Relaxed structures from a DFT study of the reaction O-Hf(NMe2)3* + H2O → O-Hf(NMe2)2(OH)* + HNMe2 (co-reactant's ligand exchange; following O-H* + Hf(NMe2)4 → O-Hf(NMe2)3* + HNMe2; the grafted Hf is bonded to two O of the surface) on hydroxylated monoclinic HfO2(-111), with 2.3 terminal OH and 2.3 bridging OH per nm²

They can include metastable forms and reference structures, such as a clean host or a free molecule. Learned potentials proposed many of the starting structures, and made any amorphous part.

A slab (C6H31Hf37N3O79), relaxed in r2SCAN+rVV10 with the first 45 atoms held:
156
Lattice="11.8704 0 0 -4.9449 11.0328 0 0 0 30" pbc="T T F"
H 5.751 0.775 6.004
H 0.148 4.439 6
H 6.411 8.122 6.001
O 6.536 0.742 6.556
O 0.933 4.409 6.553
O 7.196 8.091 6.554
H 7.313 2.317 6.789
H 1.708 5.995 6.787
H -3.897 9.674 6.787
O 7.827 3.063 7.194
O 2.221 6.74 7.193
O -3.384 10.418 7.194
O 10.59 0.437 7.717
O 4.985 4.115 7.717
O -0.62 7.793 7.717
O 4.18 0.523 7.891
O -1.425 4.201 7.891
O 4.84 7.878 7.891
O 1.743 1.992 8.309
Hf 9.5 2.307 8.263
O 8.008 5.67 8.308
Hf 3.895 5.984 8.263
O 2.403 9.348 8.307
Hf -1.71 9.662 8.263
Hf 6.26 0.164 8.485
O 8.253 0.694 8.528
Hf 3.756 2.563 8.468
Hf 0.655 3.841 8.484
O 2.648 4.372 8.528
Hf -1.849 6.241 8.467
Hf 6.92 7.519 8.484
O -2.957 8.05 8.527
Hf 4.416 9.918 8.467
Hf 0.508 0.409 8.787
Hf 6.774 4.087 8.787
Hf 1.168 7.764 8.787
O 5.817 2.116 9.188
O 0.213 5.793 9.187
O 6.478 9.47 9.187
O -0.556 2.245 9.378
O 5.71 5.923 9.378
O 0.104 9.6 9.378
O 8.502 3.201 9.728
O 2.897 6.879 9.728
O -2.708 10.556 9.728
O 3.695 2.764 10.432
O -1.903 6.456 10.438
O 4.365 10.125 10.431
O 6.604 0.148 10.795
O 1.015 3.825 10.797
O 7.288 7.512 10.797
O 0.207 0.292 10.941
O 6.473 3.982 10.939
O 0.866 7.661 10.951
Hf 5.478 1.984 11.306
Hf -0.121 5.666 11.319
Hf 6.159 9.329 11.292
Hf -0.265 2.279 11.531
Hf 6 5.966 11.532
O 4.217 0.409 11.623
O -1.382 4.084 11.588
O 4.878 7.776 11.585
Hf 0.386 9.643 11.601
O 9.625 1.675 11.662
Hf 8.516 3.491 11.737
O 4.025 5.366 11.682
Hf 2.901 7.178 11.741
O -1.584 9.032 11.697
Hf -2.69 10.84 11.757
Hf 8.359 0.117 11.967
Hf 2.774 3.795 11.988
Hf -2.812 7.455 12.018
O 8.044 5.475 12.343
O 2.429 9.163 12.349
O 1.77 1.781 12.355
O 7.232 1.946 12.5
O 1.635 5.634 12.516
O -3.974 9.302 12.533
O 5.203 10.349 12.847
O 4.542 2.981 12.855
O -1.064 6.633 12.885
O -0.291 2.535 13.563
O 6.008 6.292 13.55
O 0.363 9.901 13.641
O 8.835 3.491 13.868
O 3.204 7.222 13.894
O -2.4 10.862 13.97
O 8.031 0.003 14.08
O 2.42 3.68 14.073
O -3.156 7.343 14.141
Hf 7.742 5.36 14.447
Hf 1.46 1.683 14.477
Hf 2.104 9.046 14.475
Hf 7.596 1.956 14.736
O 5.606 1.42 14.838
O 6.517 3.808 14.804
O 0 5.045 14.809
Hf 1.987 5.611 14.778
O 6.252 8.763 14.764
Hf -3.654 9.293 14.77
Hf 5.134 10.574 14.805
Hf 4.478 3.255 14.868
O 0.222 0.102 14.999
Hf -1.266 3.44 15.037
Hf -1.102 6.823 14.961
Hf 4.985 7.172 15.002
O 0.924 7.44 15.001
Hf -0.627 10.927 15.211
O 9.628 1.564 15.436
O 4.062 5.304 15.388
O 3.229 1.719 15.497
O 9.48 5.24 15.531
O -1.514 8.92 15.479
O 3.917 9.029 15.565
O 0.416 2.681 16.097
O 6.649 6.344 16.112
O 1.189 10.089 16.096
H 0.95 3.435 16.469
H 7.167 7.07 16.516
H 1.693 10.8 16.528
O 1.783 4.921 16.711
O 7.277 1.751 16.792
O -3.792 8.775 16.76
H 5.978 2.714 17.118
O 5.161 3.304 17.081
H 5.508 4.206 17.144
H 2.62 4.804 17.17
H 1.678 0.433 17.276
H 8.08 1.766 17.321
N -0.982 6.92 17.317
H 0.518 8.436 17.365
N -1.241 10.801 17.528
Hf -2.072 8.776 17.592
H 1.109 6.821 17.701
C 2.538 0.597 17.929
H 2.784 1.661 17.882
H -0.65 4.916 17.923
H -2.357 5.422 17.88
C 0.263 7.494 17.866
C -1.346 5.745 18.118
H 5.129 1.086 18.404
H 0.665 10.415 18.394
C 4.764 0.059 18.51
H 2.233 0.348 18.954
H 0.176 7.658 18.951
H 7.287 8.381 19.146
H -1.296 5.977 19.189
H -0.57 10.988 19.531
N -2.536 8.608 19.597
C 7.953 8.4 20.01
H -0.644 8.84 20.502
H 7.836 7.451 20.555
H 7.612 9.201 20.683
C -1.686 8.656 20.768
H -1.724 7.714 21.338
H -1.995 9.457 21.457

A slab (C6H31Hf37N3O79), relaxed in r2SCAN+rVV10 with the first 45 atoms held:
156
Lattice="11.8704 0 0 -4.9449 11.0328 0 0 0 30" pbc="T T F"
H 5.751 0.775 6.004
H 0.148 4.439 6
H 6.411 8.122 6.001
O 6.536 0.742 6.556
O 0.933 4.409 6.553
O 7.196 8.091 6.554
H 7.313 2.317 6.789
H 1.708 5.995 6.787
H -3.897 9.674 6.787
O 7.827 3.063 7.194
O 2.221 6.74 7.193
O -3.384 10.418 7.194
O 10.59 0.437 7.717
O 4.985 4.115 7.717
O -0.62 7.793 7.717
O 4.18 0.523 7.891
O -1.425 4.201 7.891
O 4.84 7.878 7.891
O 1.743 1.992 8.309
Hf 9.5 2.307 8.263
O 8.008 5.67 8.308
Hf 3.895 5.984 8.263
O 2.403 9.348 8.307
Hf -1.71 9.662 8.263
Hf 6.26 0.164 8.485
O 8.253 0.694 8.528
Hf 3.756 2.563 8.468
Hf 0.655 3.841 8.484
O 2.648 4.372 8.528
Hf -1.849 6.241 8.467
Hf 6.92 7.519 8.484
O -2.957 8.05 8.527
Hf 4.416 9.918 8.467
Hf 0.508 0.409 8.787
Hf 6.774 4.087 8.787
Hf 1.168 7.764 8.787
O 5.817 2.116 9.188
O 0.213 5.793 9.187
O 6.478 9.47 9.187
O -0.556 2.245 9.378
O 5.71 5.923 9.378
O 0.104 9.6 9.378
O 8.502 3.201 9.728
O 2.897 6.879 9.728
O -2.708 10.556 9.728
O 3.702 2.759 10.429
O -1.908 6.459 10.438
O 4.362 10.124 10.436
O 6.616 0.145 10.797
O 1.006 3.828 10.781
O 7.284 7.51 10.81
O 0.208 0.293 10.943
O 6.476 3.978 10.939
O 0.864 7.664 10.948
Hf 5.501 1.971 11.288
Hf -0.13 5.667 11.316
Hf 6.144 9.339 11.312
Hf -0.269 2.278 11.527
Hf 6.001 5.966 11.534
O 4.225 0.416 11.613
O -1.391 4.085 11.587
O 4.879 7.769 11.605
Hf 0.39 9.642 11.599
O 9.629 1.676 11.68
Hf 8.511 3.486 11.745
O 4.019 5.365 11.66
Hf 2.897 7.177 11.743
O -1.583 9.033 11.698
Hf -2.682 10.846 11.747
Hf 8.378 0.107 12.002
Hf 2.757 3.81 11.953
Hf -2.815 7.45 12.021
O 1.78 1.791 12.332
O 8.038 5.469 12.36
O 2.425 9.158 12.36
O 7.23 1.938 12.515
O 1.622 5.633 12.499
O -3.961 9.307 12.532
O 4.563 3.014 12.828
O -1.071 6.631 12.889
O 5.198 10.327 12.87
O -0.259 2.59 13.547
O 5.981 6.221 13.566
O 0.353 9.903 13.635
O 8.797 3.494 13.888
O 3.194 7.181 13.89
O 2.427 3.694 14.036
O -2.36 10.897 13.956
O 3.098 11.023 14.111
O -3.17 7.341 14.151
Hf 1.48 1.707 14.448
Hf 7.728 5.348 14.479
Hf 2.095 9.033 14.485
Hf -3.651 9.321 14.717
O 5.601 1.432 14.812
Hf 7.599 1.933 14.799
Hf 4.505 3.264 14.774
O 0 5.053 14.825
Hf 1.983 5.603 14.783
O 6.257 8.749 14.77
O 0.244 0.125 14.85
Hf 5.118 10.559 14.895
Hf -1.273 3.448 15.018
O 6.518 3.788 15.008
Hf -1.112 6.826 14.965
Hf 4.979 7.155 15.014
O 0.91 7.436 15.006
Hf -0.612 10.936 15.2
O 9.674 1.593 15.421
O 4.063 5.266 15.412
O 3.258 1.777 15.505
O 9.482 5.245 15.532
O -1.559 8.937 15.477
O 3.893 8.962 15.552
O 0.407 2.657 16.102
O 6.67 6.388 16.11
O 1.17 10.082 16.082
H 0.936 3.407 16.485
H 7.171 7.129 16.493
H 1.7 10.821 16.481
O 7.371 1.346 16.748
O 1.772 4.934 16.722
O -3.849 8.987 16.781
H 6.591 9.931 17.141
O 5.806 10.542 17.111
H 11.126 0.398 17.2
H 8.198 1.28 17.233
H 2.619 4.861 17.172
H 1.72 0.531 17.285
N -1.048 6.965 17.323
H 0.485 8.451 17.36
N -1.227 10.844 17.543
Hf -2.097 8.853 17.583
H 1.034 6.832 17.74
C 2.578 0.669 17.945
H 2.847 1.727 17.892
H -2.45 5.49 17.889
C 0.199 7.527 17.878
H -0.752 4.965 17.956
C -1.437 5.806 18.134
H 5.26 1.127 18.206
H 0.684 10.449 18.395
C 4.828 0.151 18.455
H 2.265 0.435 18.971
H 0.1 7.717 18.959
H 7.295 8.09 19.118
H -1.395 6.051 19.202
H 4.467 0.193 19.489
N -2.592 8.643 19.574
C 7.953 8.205 19.982
H 7.992 7.239 20.507
H -0.746 9.145 20.461
C -1.748 8.809 20.738
H 7.485 8.928 20.667
H -1.64 7.869 21.302
H -2.163 9.553 21.434

A slab (C6H31Hf37N3O79), relaxed in r2SCAN+rVV10 with the first 45 atoms held:
156
Lattice="11.8704 0 0 -4.9449 11.0328 0 0 0 30" pbc="T T F"
H 5.751 0.775 6.004
H 0.148 4.439 6
H 6.411 8.122 6.001
O 6.536 0.742 6.556
O 0.933 4.409 6.553
O 7.196 8.091 6.554
H 7.313 2.317 6.789
H 1.708 5.995 6.787
H -3.897 9.674 6.787
O 7.827 3.063 7.194
O 2.221 6.74 7.193
O -3.384 10.418 7.194
O 10.59 0.437 7.717
O 4.985 4.115 7.717
O -0.62 7.793 7.717
O 4.18 0.523 7.891
O -1.425 4.201 7.891
O 4.84 7.878 7.891
O 1.743 1.992 8.309
Hf 9.5 2.307 8.263
O 8.008 5.67 8.308
Hf 3.895 5.984 8.263
O 2.403 9.348 8.307
Hf -1.71 9.662 8.263
Hf 6.26 0.164 8.485
O 8.253 0.694 8.528
Hf 3.756 2.563 8.468
Hf 0.655 3.841 8.484
O 2.648 4.372 8.528
Hf -1.849 6.241 8.467
Hf 6.92 7.519 8.484
O -2.957 8.05 8.527
Hf 4.416 9.918 8.467
Hf 0.508 0.409 8.787
Hf 6.774 4.087 8.787
Hf 1.168 7.764 8.787
O 5.817 2.116 9.188
O 0.213 5.793 9.187
O 6.478 9.47 9.187
O -0.556 2.245 9.378
O 5.71 5.923 9.378
O 0.104 9.6 9.378
O 8.502 3.201 9.728
O 2.897 6.879 9.728
O -2.708 10.556 9.728
O 3.695 2.762 10.434
O -1.904 6.452 10.439
O 4.364 10.123 10.431
O 6.603 0.149 10.794
O 1.015 3.824 10.797
O 7.288 7.511 10.798
O 0.207 0.292 10.94
O 6.473 3.982 10.939
O 0.866 7.66 10.95
Hf 5.477 1.984 11.309
Hf -0.12 5.664 11.317
Hf 6.158 9.329 11.292
Hf -0.265 2.278 11.531
Hf 6 5.965 11.533
O 4.218 0.409 11.626
O -1.382 4.083 11.593
O 4.879 7.776 11.587
Hf 0.386 9.641 11.598
O 9.624 1.676 11.66
Hf 8.516 3.493 11.739
O 4.023 5.367 11.678
Hf 2.902 7.179 11.741
O -1.585 9.031 11.695
Hf -2.69 10.84 11.754
Hf 8.359 0.118 11.966
Hf 2.776 3.795 11.99
Hf -2.813 7.452 12.019
O 2.427 9.165 12.346
O 1.769 1.78 12.354
O 8.041 5.473 12.351
O 7.232 1.947 12.502
O 1.636 5.633 12.516
O -3.973 9.303 12.531
O 5.204 10.355 12.844
O 4.546 2.99 12.858
O -1.061 6.632 12.883
O -0.295 2.53 13.565
O 6 6.277 13.551
O 0.359 9.89 13.64
O 8.821 3.486 13.873
O 3.201 7.229 13.891
O -2.399 10.863 13.969
O 2.415 3.673 14.072
O -3.153 7.344 14.14
O 3.087 11.031 14.078
Hf 1.461 1.684 14.476
Hf 7.731 5.359 14.464
Hf 2.107 9.043 14.475
Hf 7.59 1.949 14.737
O 6.25 8.768 14.744
O 5.601 1.403 14.797
O 0 5.041 14.812
Hf 1.989 5.611 14.769
Hf -3.657 9.295 14.761
Hf 5.133 10.574 14.803
Hf 4.485 3.265 14.875
O 6.515 3.799 14.87
O 0.223 0.104 15.002
Hf -1.271 3.437 15.036
Hf -1.102 6.818 14.955
Hf 4.988 7.169 15.009
O 0.923 7.438 15
Hf -0.622 10.92 15.2
O 9.623 1.564 15.441
O 4.055 5.304 15.359
O 3.224 1.716 15.513
O 9.481 5.238 15.525
O -1.514 8.92 15.485
O 3.92 9.028 15.567
O 0.415 2.681 16.1
O 6.67 6.385 16.088
O 1.186 10.086 16.098
H 0.951 3.434 16.468
H 7.181 7.114 16.494
H 1.692 10.803 16.52
O 1.805 4.925 16.71
O 7.259 1.684 16.79
O -3.798 8.789 16.757
H 5.957 2.612 17.11
O 5.064 3.085 17.09
H 2.657 4.855 17.152
H 1.692 0.436 17.324
H 8.061 1.723 17.32
N -0.993 6.908 17.314
H 0.533 8.397 17.343
H 4.446 2.47 17.503
Hf -2.079 8.763 17.585
N -1.233 10.795 17.556
H 1.092 6.777 17.711
H -0.672 4.901 17.911
H -2.377 5.418 17.878
C 0.259 7.47 17.86
C 2.553 0.577 17.982
H 2.766 1.653 17.968
C -1.362 5.733 18.112
H 0.64 10.28 18.419
H 5.204 0.954 18.539
C -0.179 10.981 18.568
H 0.172 7.655 18.942
H 2.249 0.309 19.002
H 7.26 8.503 19.116
H -1.305 5.959 19.184
N -2.557 8.596 19.591
H -0.585 10.838 19.577
C 7.916 8.468 19.987
H 7.735 7.52 20.515
H -0.668 8.686 20.531
H 7.62 9.279 20.67
C -1.724 8.562 20.775
H -1.83 7.611 21.32
H -1.995 9.363 21.48

A slab (C6H31Hf37N3O79), relaxed in r2SCAN+rVV10 with the first 45 atoms held:
156
Lattice="11.8704 0 0 -4.9449 11.0328 0 0 0 30" pbc="T T F"
H 5.751 0.775 6.004
H 0.148 4.439 6
H 6.411 8.122 6.001
O 6.536 0.742 6.556
O 0.933 4.409 6.553
O 7.196 8.091 6.554
H 7.313 2.317 6.789
H 1.708 5.995 6.787
H -3.897 9.674 6.787
O 7.827 3.063 7.194
O 2.221 6.74 7.193
O -3.384 10.418 7.194
O 10.59 0.437 7.717
O 4.985 4.115 7.717
O -0.62 7.793 7.717
O 4.18 0.523 7.891
O -1.425 4.201 7.891
O 4.84 7.878 7.891
O 1.743 1.992 8.309
Hf 9.5 2.307 8.263
O 8.008 5.67 8.308
Hf 3.895 5.984 8.263
O 2.403 9.348 8.307
Hf -1.71 9.662 8.263
Hf 6.26 0.164 8.485
O 8.253 0.694 8.528
Hf 3.756 2.563 8.468
Hf 0.655 3.841 8.484
O 2.648 4.372 8.528
Hf -1.849 6.241 8.467
Hf 6.92 7.519 8.484
O -2.957 8.05 8.527
Hf 4.416 9.918 8.467
Hf 0.508 0.409 8.787
Hf 6.774 4.087 8.787
Hf 1.168 7.764 8.787
O 5.817 2.116 9.188
O 0.213 5.793 9.187
O 6.478 9.47 9.187
O -0.556 2.245 9.378
O 5.71 5.923 9.378
O 0.104 9.6 9.378
O 8.502 3.201 9.728
O 2.897 6.879 9.728
O -2.708 10.556 9.728
O 3.695 2.764 10.433
O -1.903 6.457 10.438
O 4.364 10.124 10.432
O 6.604 0.148 10.795
O 1.015 3.825 10.797
O 7.287 7.512 10.797
O 0.207 0.292 10.941
O 6.472 3.982 10.939
O 0.866 7.661 10.951
Hf 5.478 1.984 11.306
Hf -0.121 5.665 11.318
Hf 6.159 9.329 11.292
Hf -0.265 2.279 11.531
Hf 6 5.966 11.531
O 4.217 0.409 11.622
O -1.382 4.084 11.588
O 4.878 7.776 11.585
Hf 0.386 9.643 11.6
O 9.625 1.675 11.662
Hf 8.516 3.491 11.736
O 4.025 5.366 11.682
Hf 2.901 7.179 11.74
O -1.584 9.032 11.697
Hf -2.69 10.841 11.756
Hf 8.359 0.118 11.967
Hf 2.774 3.795 11.988
Hf -2.812 7.455 12.017
O 8.044 5.475 12.343
O 2.428 9.163 12.349
O 1.77 1.781 12.355
O 7.232 1.946 12.501
O 1.635 5.634 12.516
O -3.974 9.302 12.533
O 5.203 10.349 12.848
O 4.542 2.981 12.855
O -1.064 6.633 12.885
O -0.291 2.535 13.563
O 6.008 6.292 13.55
O 0.363 9.901 13.641
O 8.835 3.491 13.868
O 3.204 7.222 13.894
O -2.4 10.862 13.97
O 8.031 0.003 14.08
O 2.42 3.68 14.073
O -3.156 7.343 14.141
Hf 7.743 5.36 14.447
Hf 1.459 1.683 14.476
Hf 2.104 9.046 14.476
Hf 7.597 1.956 14.736
O 5.606 1.42 14.839
O 6.518 3.809 14.804
O 0 5.045 14.81
Hf 1.988 5.611 14.777
O 6.252 8.763 14.764
Hf -3.654 9.293 14.769
Hf 5.134 10.574 14.805
Hf 4.478 3.255 14.867
O 0.222 0.102 14.999
Hf -1.266 3.44 15.037
Hf -1.102 6.823 14.96
Hf 4.985 7.172 15.002
O 0.923 7.44 15.001
Hf -0.627 10.927 15.21
O 9.628 1.564 15.435
O 4.062 5.305 15.388
O 3.229 1.719 15.497
O 9.48 5.24 15.532
O -1.514 8.92 15.479
O 3.917 9.029 15.565
O 0.416 2.681 16.097
O 6.649 6.344 16.113
O 1.189 10.089 16.096
H 0.95 3.436 16.468
H 7.166 7.07 16.516
H 1.693 10.8 16.528
O 1.784 4.919 16.711
O 7.278 1.75 16.792
O -3.792 8.776 16.761
H 5.979 2.715 17.118
O 5.162 3.304 17.082
H 5.508 4.206 17.145
H 2.621 4.803 17.169
H 1.677 0.434 17.274
H 8.082 1.766 17.319
N -0.981 6.92 17.318
H 0.521 8.433 17.364
N -1.243 10.801 17.528
Hf -2.072 8.776 17.591
H 1.109 6.816 17.7
C 2.537 0.598 17.928
H 2.784 1.662 17.881
H -0.652 4.916 17.922
H -2.358 5.424 17.881
C 0.265 7.492 17.866
C -1.346 5.746 18.118
H 5.127 1.085 18.405
H 0.663 10.416 18.394
C 4.763 0.059 18.511
H 2.231 0.349 18.953
H 0.179 7.657 18.95
H 7.288 8.373 19.145
H -1.295 5.976 19.189
H -0.571 10.987 19.531
N -2.536 8.604 19.597
C 7.955 8.387 20.009
H 7.841 7.433 20.546
H -0.645 8.841 20.502
H 7.611 9.181 20.688
C -1.686 8.649 20.767
H -1.718 7.705 21.332
H -1.999 9.445 21.461

A slab (C4H24Hf37N2O79), relaxed in r2SCAN+rVV10 with the first 45 atoms held:
146
Lattice="11.8704 0 0 -4.9449 11.0328 0 0 0 30" pbc="T T F"
H 5.751 0.775 6.004
H 0.148 4.439 6
H 6.411 8.122 6.001
O 6.536 0.742 6.556
O 0.933 4.409 6.553
O 7.196 8.091 6.554
H 7.313 2.317 6.789
H 1.708 5.995 6.787
H -3.897 9.674 6.787
O 7.827 3.063 7.194
O 2.221 6.74 7.193
O -3.384 10.418 7.194
O 10.59 0.437 7.717
O 4.985 4.115 7.717
O -0.62 7.793 7.717
O 4.18 0.523 7.891
O -1.425 4.201 7.891
O 4.84 7.878 7.891
O 1.743 1.992 8.309
Hf 9.5 2.307 8.263
O 8.008 5.67 8.308
Hf 3.895 5.984 8.263
O 2.403 9.348 8.307
Hf -1.71 9.662 8.263
Hf 6.26 0.164 8.485
O 8.253 0.694 8.528
Hf 3.756 2.563 8.468
Hf 0.655 3.841 8.484
O 2.648 4.372 8.528
Hf -1.849 6.241 8.467
Hf 6.92 7.519 8.484
O -2.957 8.05 8.527
Hf 4.416 9.918 8.467
Hf 0.508 0.409 8.787
Hf 6.774 4.087 8.787
Hf 1.168 7.764 8.787
O 5.817 2.116 9.188
O 0.213 5.793 9.187
O 6.478 9.47 9.187
O -0.556 2.245 9.378
O 5.71 5.923 9.378
O 0.104 9.6 9.378
O 8.502 3.201 9.728
O 2.897 6.879 9.728
O -2.708 10.556 9.728
O 3.694 2.756 10.43
O -1.91 6.451 10.44
O 4.364 10.118 10.433
O 6.607 0.145 10.786
O 1.004 3.825 10.788
O 7.287 7.509 10.807
O 0.209 0.292 10.941
O 6.472 3.98 10.935
O 0.863 7.66 10.946
Hf 5.492 1.975 11.289
Hf -0.131 5.667 11.32
Hf 6.158 9.329 11.295
Hf -0.268 2.275 11.536
Hf 6.001 5.962 11.538
O 4.223 0.414 11.628
O -1.385 4.082 11.61
O 4.886 7.772 11.609
Hf 0.389 9.634 11.587
O 9.625 1.675 11.665
Hf 8.511 3.486 11.747
O 4.019 5.365 11.663
Hf 2.902 7.178 11.743
O -1.586 9.034 11.696
Hf -2.688 10.847 11.752
Hf 8.358 0.117 11.974
Hf 2.754 3.806 11.963
Hf -2.814 7.45 12.028
O 2.433 9.157 12.348
O 1.773 1.787 12.352
O 8.035 5.465 12.363
O 7.226 1.943 12.496
O 1.629 5.637 12.503
O -3.965 9.309 12.537
O 4.556 3.02 12.828
O 5.211 10.358 12.842
O -1.065 6.639 12.887
O -0.28 2.531 13.568
O 5.979 6.216 13.57
O 0.368 9.886 13.617
O 8.794 3.479 13.896
O 3.205 7.201 13.902
O 2.419 3.683 14.043
O -2.392 10.896 13.969
O -3.173 7.327 14.144
O 3.093 11.026 14.075
Hf 1.469 1.697 14.494
Hf 7.728 5.341 14.487
Hf 2.108 9.038 14.488
O 6.251 8.75 14.732
O 5.589 1.426 14.761
Hf 7.588 1.925 14.8
Hf 4.494 3.262 14.78
O -0.003 5.04 14.801
Hf 1.981 5.606 14.781
Hf -3.657 9.297 14.755
Hf 5.137 10.568 14.802
O 0.231 0.098 14.992
Hf -1.273 3.433 15.036
O 6.51 3.782 15.004
Hf -1.109 6.82 14.968
Hf 4.99 7.154 15.02
O 0.92 7.432 15.003
Hf -0.604 10.921 15.143
O 9.661 1.558 15.426
O 4.058 5.266 15.405
O -1.517 8.914 15.429
O 3.25 1.784 15.55
O 9.485 5.234 15.539
O 3.926 9.015 15.563
O 0.417 2.689 16.102
O 6.673 6.389 16.103
O 1.17 10.077 16.066
H 0.943 3.446 16.479
H 7.187 7.126 16.493
H 1.661 10.813 16.512
O 7.318 1.373 16.746
O 1.761 4.947 16.718
O -3.797 8.768 16.755
H 2.601 4.865 17.178
O -1.258 10.77 17.22
H 8.126 1.339 17.265
N -1.037 6.982 17.339
H 0.494 8.478 17.418
Hf -2.07 8.874 17.545
H 3.363 0.56 17.596
H 1.054 6.846 17.725
H -2.46 5.522 17.891
C 0.22 7.53 17.902
H -0.769 4.989 18.015
C -1.453 5.838 18.159
H 0.126 7.682 18.987
H -1.435 6.099 19.225
H 7.537 8.177 19.462
N -2.395 8.984 19.566
H -0.547 9.87 20.044
C -3.619 8.539 20.206
C -1.45 9.498 20.536
H -4.101 9.355 20.765
H -3.43 7.723 20.918
H -1.88 10.33 21.113
H -1.143 8.728 21.26

A slab (C4H24Hf37N2O79), relaxed in r2SCAN+rVV10 with the first 45 atoms held:
146
Lattice="11.8704 0 0 -4.9449 11.0328 0 0 0 30" pbc="T T F"
H 5.751 0.775 6.004
H 0.148 4.439 6
H 6.411 8.122 6.001
O 6.536 0.742 6.556
O 0.933 4.409 6.553
O 7.196 8.091 6.554
H 7.313 2.317 6.789
H 1.708 5.995 6.787
H -3.897 9.674 6.787
O 7.827 3.063 7.194
O 2.221 6.74 7.193
O -3.384 10.418 7.194
O 10.59 0.437 7.717
O 4.985 4.115 7.717
O -0.62 7.793 7.717
O 4.18 0.523 7.891
O -1.425 4.201 7.891
O 4.84 7.878 7.891
O 1.743 1.992 8.309
Hf 9.5 2.307 8.263
O 8.008 5.67 8.308
Hf 3.895 5.984 8.263
O 2.403 9.348 8.307
Hf -1.71 9.662 8.263
Hf 6.26 0.164 8.485
O 8.253 0.694 8.528
Hf 3.756 2.563 8.468
Hf 0.655 3.841 8.484
O 2.648 4.372 8.528
Hf -1.849 6.241 8.467
Hf 6.92 7.519 8.484
O -2.957 8.05 8.527
Hf 4.416 9.918 8.467
Hf 0.508 0.409 8.787
Hf 6.774 4.087 8.787
Hf 1.168 7.764 8.787
O 5.817 2.116 9.188
O 0.213 5.793 9.187
O 6.478 9.47 9.187
O -0.556 2.245 9.378
O 5.71 5.923 9.378
O 0.104 9.6 9.378
O 8.502 3.201 9.728
O 2.897 6.879 9.728
O -2.708 10.556 9.728
O 3.698 2.763 10.431
O -1.913 6.448 10.435
O 4.365 10.12 10.434
O 6.608 0.147 10.789
O 1.007 3.821 10.786
O 7.285 7.508 10.802
O 0.21 0.292 10.943
O 6.473 3.98 10.937
O 0.864 7.663 10.946
Hf 5.492 1.974 11.289
Hf -0.123 5.662 11.304
Hf 6.158 9.33 11.295
Hf -0.269 2.274 11.535
Hf 6 5.96 11.543
O 4.218 0.416 11.617
O -1.383 4.081 11.609
O 4.888 7.771 11.608
Hf 0.386 9.64 11.597
O 9.624 1.675 11.666
Hf 8.51 3.488 11.747
O 4.023 5.364 11.667
Hf 2.903 7.18 11.744
O -1.588 9.034 11.701
Hf -2.688 10.845 11.756
Hf 8.358 0.119 11.977
Hf 2.756 3.807 11.966
Hf -2.827 7.454 12.015
O 2.433 9.159 12.348
O 1.778 1.789 12.352
O 8.035 5.465 12.365
O 7.225 1.945 12.502
O 1.633 5.636 12.49
O -3.969 9.306 12.539
O 4.558 3.015 12.835
O 5.214 10.353 12.849
O -1.069 6.64 12.852
O -0.282 2.52 13.566
O 5.981 6.215 13.579
O 0.374 9.927 13.621
O 8.797 3.482 13.896
O 3.227 7.198 13.899
O -2.397 10.894 13.979
O 2.419 3.692 14.051
O -3.168 7.322 14.135
O 3.099 11.031 14.077
Hf 1.47 1.696 14.483
Hf 7.739 5.341 14.497
Hf 2.106 9.046 14.48
O 5.598 1.425 14.811
Hf 7.592 1.924 14.806
Hf 4.501 3.261 14.785
O 0 5.037 14.757
Hf 1.988 5.617 14.778
O 6.262 8.75 14.771
Hf -3.643 9.293 14.778
Hf 5.143 10.567 14.807
Hf -1.092 6.817 14.887
O 0.917 7.438 14.89
O 0.237 0.099 15.012
Hf -1.274 3.437 15.029
O 6.516 3.782 15.009
Hf 4.994 7.152 15.03
Hf -0.616 10.926 15.196
O 9.672 1.561 15.427
O 4.044 5.263 15.429
O -1.524 8.91 15.397
O 3.257 1.775 15.516
O 9.502 5.234 15.55
O 3.924 9.018 15.561
O 0.425 2.71 16.102
O 6.681 6.382 16.11
O 1.158 10.051 16.082
H 0.928 3.471 16.483
H 7.196 7.101 16.524
H 1.682 10.78 16.499
O 7.357 1.346 16.752
O 1.663 5.112 16.75
O -3.72 8.791 16.788
O -0.852 7.053 17.079
H 8.183 1.312 17.241
H 1.678 0.432 17.255
H 2.473 5.067 17.267
Hf -1.958 8.724 17.532
N -1.25 10.776 17.485
H -0.359 6.375 17.553
C 2.535 0.554 17.919
H 2.787 1.618 17.936
H 5.232 0.977 18.306
H 0.625 10.283 18.359
C -0.167 11.024 18.459
H 2.223 0.258 18.931
H -0.564 10.976 19.479
N -2.164 8.454 19.553
H 7.642 8.809 19.653
H -0.119 8.026 19.82
C -3.395 8.55 20.31
C -1.047 8.089 20.399
H 8.232 7.6 20.807
H -1.202 7.112 20.88
H -3.33 9.319 21.095
H -0.882 8.824 21.201
